Relaxed structures: Fd-3m Si(100) on I-4 ZnIn2Se4(100)

9 cells of Si(100) on 2 of ZnIn2Se4(100), with [01-1] along [010]; the film is strained by +0.2% and −1.0% in the plane and +0.4% along its normal. The learned potential PET-MAD placed the film on the substrate, for up to three pairs of terminations. DFT then relaxed up to 6 Å on each side of the interface, with the rest of the substrate held and the rest of the film rigid, and the same atoms of each slab alone.

The strained slab of Fd-3m Si(100) alone (H18Si153), relaxed in r2SCAN+rVV10:
171
Lattice="11.4088 0 0 0 11.5475 0 0 0 38.4" pbc="T T F"
Si 1.911 2.342 7.616
Si 5.69 2.367 7.566
Si 9.512 0.07 7.847
Si 9.501 3.618 7.913
Si 1.95 5.778 7.906
Si 5.665 5.778 7.909
Si 1.862 0.12 8.298
Si 5.75 0.149 8.296
Si 9.509 5.871 8.287
Si 3.813 2.754 8.976
Si 0.058 2.921 8.964
Si 7.525 2.927 8.957
Si 0.129 6.785 8.974
Si 3.807 6.762 8.966
Si 7.483 6.792 8.974
Si 7.712 10.633 8.974
Si 11.303 10.622 8.975
Si 3.812 10.662 9.07
Si 3.802 4.747 10.293
Si 7.605 8.708 10.347
Si 7.672 1.049 10.386
Si 11.334 1.038 10.383
Si 0.071 4.815 10.387
Si 7.53 4.819 10.386
Si 0.003 8.701 10.35
Si 3.805 8.673 10.351
Si 3.803 1.018 10.527
Si 9.505 4.833 11.725
Si 1.905 8.696 11.741
Si 5.704 8.696 11.741
Si 9.507 8.691 11.738
Si 1.849 0.994 11.788
Si 5.753 0.993 11.791
Si 9.505 0.982 11.816
Si 1.95 4.837 11.773
Si 5.653 4.838 11.774
Si 1.9 2.916 13.121
Si 5.703 2.916 13.121
Si 9.506 2.916 13.121
Si 1.9 6.765 13.121
Si 5.703 6.765 13.121
Si 9.506 6.765 13.121
Si 1.9 10.614 13.121
Si 5.703 10.614 13.121
Si 9.506 10.614 13.121
Si 3.801 2.916 14.492
Si 7.604 2.916 14.492
Si 11.407 2.916 14.492
Si 3.801 6.765 14.492
Si 7.604 6.765 14.492
Si 11.407 6.765 14.492
Si 3.801 10.614 14.492
Si 7.604 10.614 14.492
Si 11.407 10.614 14.492
Si 3.802 0.991 15.847
Si 7.605 0.991 15.847
Si 11.408 0.991 15.847
Si 3.802 4.84 15.847
Si 7.605 4.84 15.847
Si 11.408 4.84 15.847
Si 3.802 8.689 15.847
Si 7.605 8.689 15.847
Si 11.408 8.689 15.847
Si 1.9 0.991 17.218
Si 5.703 0.991 17.218
Si 9.506 0.991 17.218
Si 1.9 4.84 17.218
Si 5.703 4.84 17.218
Si 9.506 4.84 17.218
Si 1.9 8.69 17.218
Si 5.703 8.69 17.218
Si 9.506 8.69 17.218
Si 1.9 2.916 18.572
Si 5.703 2.916 18.572
Si 9.506 2.916 18.572
Si 1.9 6.765 18.572
Si 5.703 6.765 18.572
Si 9.506 6.765 18.572
Si 1.9 10.614 18.572
Si 5.703 10.614 18.572
Si 9.506 10.614 18.572
Si 3.801 2.916 19.943
Si 7.604 2.916 19.943
Si 11.407 2.916 19.943
Si 3.801 6.765 19.943
Si 7.604 6.765 19.943
Si 11.407 6.765 19.943
Si 3.801 10.614 19.943
Si 7.604 10.614 19.943
Si 11.407 10.614 19.943
Si 3.802 0.991 21.298
Si 7.605 0.991 21.298
Si 11.408 0.991 21.298
Si 3.802 4.84 21.298
Si 7.605 4.84 21.298
Si 11.408 4.84 21.298
Si 3.802 8.689 21.298
Si 7.605 8.689 21.298
Si 11.408 8.689 21.298
Si 1.9 0.991 22.668
Si 5.703 0.991 22.668
Si 9.506 0.991 22.668
Si 1.9 4.84 22.668
Si 5.703 4.84 22.668
Si 9.506 4.84 22.668
Si 1.9 8.69 22.668
Si 5.703 8.69 22.668
Si 9.506 8.69 22.668
Si 1.9 2.916 24.023
Si 5.703 2.916 24.023
Si 9.506 2.916 24.023
Si 1.9 6.765 24.023
Si 5.703 6.765 24.023
Si 9.506 6.765 24.023
Si 1.9 10.614 24.023
Si 5.703 10.614 24.023
Si 9.506 10.614 24.023
Si -0.001 2.918 25.39
Si 3.802 2.918 25.39
Si 7.605 2.918 25.39
Si -0.001 6.768 25.39
Si 3.802 6.768 25.39
Si 7.605 6.768 25.39
Si -0.001 10.617 25.39
Si 3.802 10.617 25.39
Si 7.605 10.617 25.39
Si 0.029 0.995 26.742
Si 3.832 0.995 26.742
Si 7.635 0.995 26.742
Si 0.029 4.844 26.742
Si 3.832 4.844 26.742
Si 7.635 4.844 26.742
Si 0.029 8.693 26.742
Si 3.832 8.693 26.742
Si 7.635 8.693 26.742
Si 1.933 0.999 28.11
Si 5.736 0.999 28.11
Si 9.539 0.999 28.11
Si 1.933 4.849 28.11
Si 5.736 4.849 28.11
Si 9.539 4.849 28.11
Si 1.933 8.698 28.11
Si 5.736 8.698 28.11
Si 9.539 8.698 28.11
Si 1.607 2.923 29.397
Si 5.41 2.923 29.397
Si 9.213 2.923 29.397
Si 1.607 6.772 29.397
Si 5.41 6.772 29.397
Si 9.213 6.772 29.397
Si 1.607 10.622 29.397
Si 5.41 10.622 29.397
Si 9.213 10.622 29.397
H 0.136 2.925 29.599
H 3.939 2.925 29.599
H 7.742 2.925 29.599
H 0.136 6.774 29.599
H 3.939 6.774 29.599
H 7.742 6.774 29.599
H 0.136 10.623 29.599
H 3.939 10.623 29.599
H 7.742 10.623 29.599
H 2.143 2.92 30.781
H 5.946 2.92 30.781
H 9.749 2.92 30.781
H 2.143 6.769 30.781
H 5.946 6.769 30.781
H 9.749 6.769 30.781
H 2.143 10.619 30.781
H 5.946 10.619 30.781
H 9.749 10.619 30.781
